Relaxed surfaces of VRh4ZnCd4 (Cmmm)

Miller indices refer to the conventional cell with roughly a = 4.3 Å, b = 16.5 Å, c = 4.3 Å. A slab's termination, or an adsorbate's site, needn't be the most stable one. Unless it was free, the lattice is the bulk crystal's, which may come from another functional.

A (010) slab (4 Cd, 4 Rh, 1 V and 1 Zn atoms), relaxed in r2SCAN:
10
Lattice="4.1899 0 0 0 4.1997 0 0 0 21.3198" pbc="T T F"
Cd 0 0 7.326
Cd 2.095 2.1 7.35
Rh 2.095 0 9.189
Rh 0 2.1 9.189
V 0 0 10.66
Zn 2.095 2.1 10.66
Rh 2.095 0 12.13
Rh 0 2.1 12.131
Cd 0 0 13.993
Cd 2.095 2.1 13.97

A (010) slab with H added as an adsorbate (8 Cd, 1 H, 8 Rh, 2 V and 2 Zn atoms), relaxed in r2SCAN with the first 12 atoms held:
21
Lattice="4.1899 4.1997 0 -4.1899 4.1997 0 0 0 21.3198" pbc="T T F"
Cd 0 0 6.076
Cd -2.095 2.1 6.1
Cd 2.095 2.1 6.1
Cd 0 4.2 6.076
Rh 0 2.1 7.939
Rh -2.095 4.2 7.939
Rh 2.095 4.2 7.939
Rh 0 6.3 7.939
V 0 0 9.41
Zn -2.095 2.1 9.41
Zn 2.095 2.1 9.41
V 0 4.2 9.41
Rh 0.016 2.098 10.882
Rh -2.095 4.216 10.883
Rh 2.095 4.184 10.88
Rh -0.016 6.298 10.882
Cd -2.095 2.1 12.667
Cd 0.003 4.198 12.722
Cd 4.187 4.198 12.722
Cd -2.095 6.293 12.893
H 2.095 2.147 14.629

A (010) slab with H added as an adsorbate (8 Cd, 1 H, 8 Rh, 2 V and 2 Zn atoms), relaxed in r2SCAN with the first 12 atoms held:
21
Lattice="4.1899 4.1997 0 -4.1899 4.1997 0 0 0 21.3198" pbc="T T F"
Cd 0 0 6.076
Cd -2.095 2.1 6.1
Cd 2.095 2.1 6.1
Cd 0 4.2 6.076
Rh 0 2.1 7.939
Rh -2.095 4.2 7.939
Rh 2.095 4.2 7.939
Rh 0 6.3 7.939
V 0 0 9.41
Zn -2.095 2.1 9.41
Zn 2.095 2.1 9.41
V 0 4.2 9.41
Rh -0.003 2.095 10.853
Rh -2.098 4.196 10.853
Rh 2.061 4.217 10.907
Rh 0.018 6.266 10.908
Cd 2.094 2.098 12.666
Cd 4.188 4.198 12.689
Cd 2.081 6.286 12.825
Cd -0.055 4.144 12.853
H -1.178 3.023 14.179

A (010) slab with H added as an adsorbate (8 Cd, 1 H, 8 Rh, 2 V and 2 Zn atoms), relaxed in r2SCAN with the first 12 atoms held:
21
Lattice="4.1899 4.1997 0 -4.1899 4.1997 0 0 0 21.3198" pbc="T T F"
Cd 0 0 6.076
Cd -2.095 2.1 6.1
Cd 2.095 2.1 6.1
Cd 0 4.2 6.076
Rh 0 2.1 7.939
Rh -2.095 4.2 7.939
Rh 2.095 4.2 7.939
Rh 0 6.3 7.939
V 0 0 9.41
Zn -2.095 2.1 9.41
Zn 2.095 2.1 9.41
V 0 4.2 9.41
Rh 0 6.3 10.846
Rh 0 2.1 10.941
Rh -2.095 4.2 10.89
Rh 2.095 4.2 10.89
H 0 2.1 12.6
Cd 0 4.283 12.781
Cd -2.012 6.3 12.757
Cd 2.012 6.3 12.757
Cd 0 8.316 12.781

A (010) slab with CO added as an adsorbate (1 C, 8 Cd, 1 O, 8 Rh, 2 V and 2 Zn atoms), relaxed in r2SCAN with the first 12 atoms held:
22
Lattice="4.1899 4.1997 0 -4.1899 4.1997 0 0 0 21.3198" pbc="T T F"
Cd 0 0 6.076
Cd -2.095 2.1 6.1
Cd 2.095 2.1 6.1
Cd 0 4.2 6.076
Rh 0 2.1 7.939
Rh -2.095 4.2 7.939
Rh 2.095 4.2 7.939
Rh 0 6.3 7.939
V 0 0 9.41
Zn -2.095 2.1 9.41
Zn 2.095 2.1 9.41
V 0 4.2 9.41
Rh 0 2.082 10.875
Rh -2.114 4.2 10.875
Rh 2.114 4.2 10.875
Rh 0 6.319 10.875
Cd -2.095 2.1 12.693
Cd 2.095 2.1 12.693
Cd 0 4.2 12.711
Cd 0 0 12.793
C 0 0.043 15.171
O 0 0.098 16.304

A (010) slab with CO added as an adsorbate (1 C, 8 Cd, 1 O, 8 Rh, 2 V and 2 Zn atoms), relaxed in r2SCAN with the first 12 atoms held:
22
Lattice="4.1899 4.1997 0 -4.1899 4.1997 0 0 0 21.3198" pbc="T T F"
Cd 0 0 6.076
Cd -2.095 2.1 6.1
Cd 2.095 2.1 6.1
Cd 0 4.2 6.076
Rh 0 2.1 7.939
Rh -2.095 4.2 7.939
Rh 2.095 4.2 7.939
Rh 0 6.3 7.939
V 0 0 9.41
Zn -2.095 2.1 9.41
Zn 2.095 2.1 9.41
V 0 4.2 9.41
Rh 0.011 2.097 10.889
Rh -2.096 4.211 10.889
Rh 2.094 4.188 10.888
Rh -0.011 6.296 10.889
Cd -2.095 2.1 12.713
Cd -0.001 4.197 12.721
Cd 0 8.397 12.721
Cd -2.095 6.296 12.758
C 2.108 2.313 15.152
O 2.134 2.667 16.229

A (010) slab (8 Cd, 8 Rh, 2 V and 2 Zn atoms), relaxed in HSE06+D4 with the first 12 atoms held:
20
Lattice="4.1899 4.1997 0 -4.1899 4.1997 0 0 0 21.3198" pbc="T T F"
Cd 0 0 6.076
Cd -2.095 2.1 6.1
Cd 2.095 2.1 6.1
Cd 0 4.2 6.076
Rh 0 2.1 7.939
Rh -2.095 4.2 7.939
Rh 2.095 4.2 7.939
Rh 0 6.3 7.939
V 0 0 9.41
Zn -2.095 2.1 9.41
Zn 2.095 2.1 9.41
V 0 4.2 9.41
Rh 0 2.1 10.832
Rh -2.095 4.2 10.832
Rh 2.095 4.2 10.832
Rh 0 6.3 10.832
Cd -2.095 2.1 12.636
Cd 2.095 2.1 12.636
Cd 0 0 12.653
Cd 0 4.2 12.653

A (010) slab with H added as an adsorbate (8 Cd, 1 H, 8 Rh, 2 V and 2 Zn atoms), relaxed in HSE06+D4 with the first 12 atoms held:
21
Lattice="4.1899 4.1997 0 -4.1899 4.1997 0 0 0 21.3198" pbc="T T F"
Cd 0 0 6.076
Cd -2.095 2.1 6.1
Cd 2.095 2.1 6.1
Cd 0 4.2 6.076
Rh 0 2.1 7.939
Rh -2.095 4.2 7.939
Rh 2.095 4.2 7.939
Rh 0 6.3 7.939
V 0 0 9.41
Zn -2.095 2.1 9.41
Zn 2.095 2.1 9.41
V 0 4.2 9.41
Rh 0 6.3 10.808
Rh 0 2.1 10.9
Rh -2.095 4.2 10.851
Rh 2.095 4.2 10.851
H 0 2.1 12.544
Cd 0 4.28 12.701
Cd -2.014 6.3 12.682
Cd 2.014 6.3 12.682
Cd 0 8.319 12.701

A (010) slab with H added as an adsorbate (8 Cd, 1 H, 8 Rh, 2 V and 2 Zn atoms), relaxed in HSE06+D4 with the first 12 atoms held:
21
Lattice="4.1899 4.1997 0 -4.1899 4.1997 0 0 0 21.3198" pbc="T T F"
Cd 0 0 6.076
Cd -2.095 2.1 6.1
Cd 2.095 2.1 6.1
Cd 0 4.2 6.076
Rh 0 2.1 7.939
Rh -2.095 4.2 7.939
Rh 2.095 4.2 7.939
Rh 0 6.3 7.939
V 0 0 9.41
Zn -2.095 2.1 9.41
Zn 2.095 2.1 9.41
V 0 4.2 9.41
Rh 0.007 2.095 10.809
Rh -2.099 4.207 10.808
Rh 2.063 4.213 10.863
Rh 0.013 6.268 10.864
Cd 0.001 0.001 12.626
Cd 2.096 2.101 12.612
Cd -0.062 4.138 12.777
Cd 2.086 6.291 12.752
H -1.197 3.004 14.129

A (010) slab with CO added as an adsorbate (1 C, 8 Cd, 1 O, 8 Rh, 2 V and 2 Zn atoms), relaxed in HSE06+D4 with the first 12 atoms held:
22
Lattice="4.1899 4.1997 0 -4.1899 4.1997 0 0 0 21.3198" pbc="T T F"
Cd 0 0 6.076
Cd -2.095 2.1 6.1
Cd 2.095 2.1 6.1
Cd 0 4.2 6.076
Rh 0 2.1 7.939
Rh -2.095 4.2 7.939
Rh 2.095 4.2 7.939
Rh 0 6.3 7.939
V 0 0 9.41
Zn -2.095 2.1 9.41
Zn 2.095 2.1 9.41
V 0 4.2 9.41
Rh 0 2.086 10.833
Rh -2.109 4.2 10.833
Rh 2.109 4.2 10.833
Rh 0 6.314 10.834
Cd -2.095 2.1 12.628
Cd 2.095 2.1 12.628
Cd 0 4.2 12.64
Cd 0 -0.001 12.707
C 0 0.039 15.119
O 0 0.084 16.245
